Relaxed structures: BaCaCoN2

In BaCaCoN2, a fraction x of the Co atoms was replaced by Mn. Every composition used one cell of 10 atoms with 2 of these sites, and the atoms and the lattice relaxed.

BaCaCoN2 (C2/m), spin-polarized, relaxed in r2SCAN (VASP):
{"group": "C2/m", "cell": {"a": 12.381, "b": 4.952, "c": 8.27, "beta": 130.9}, "sites": [["Ba", "4i", 0.0817, 0, 0.3606], ["Ca", "4i", 0.1905, 0.5, 0.8359], ["Co", "4i", 0.1255, 0.5, 0.1146], ["N", "4i", 0.0119, 0.5, 0.1844], ["N", "4i", 0.193, 0, 0.7884]]}

BaCaCoN2 (C2/m), spin-polarized, relaxed in PBEsol (Quantum ESPRESSO):
{"group": "C2/m", "cell": {"a": 11.981, "b": 4.904, "c": 8.188, "beta": 130.21}, "sites": [["Ba", "4i", 0.084, 0, 0.3628], ["Ca", "4i", 0.1994, 0.5, 0.8412], ["Co", "4i", 0.1229, 0.5, 0.109], ["N", "4i", 0.0082, 0.5, 0.1789], ["N", "4i", 0.1885, 0, 0.7801]]}

Ba2Ca2MnCoN4 (Cm), spin-polarized, relaxed in PBEsol (Quantum ESPRESSO):
{"group": "Cm", "cell": {"a": 12.127, "b": 4.941, "c": 8.163, "beta": 130.22}, "sites": [["Ba", "2a", 0.0779, 0, 0.3496], ["Ba", "2a", 0.4177, 0.5, 0.637], ["Ca", "2a", 0.1968, 0.5, 0.8404], ["Ca", "2a", 0.3021, 0, 0.1678], ["Co", "2a", 0.1295, 0.5, 0.1155], ["Mn", "2a", 0.3794, 0, 0.8955], ["N", "2a", 0.0035, 0.5, 0.1731], ["N", "2a", 0.1954, 0, 0.7854], ["N", "2a", 0.3131, 0.5, 0.2178], ["N", "2a", 0.4847, 0, 0.8179]]}
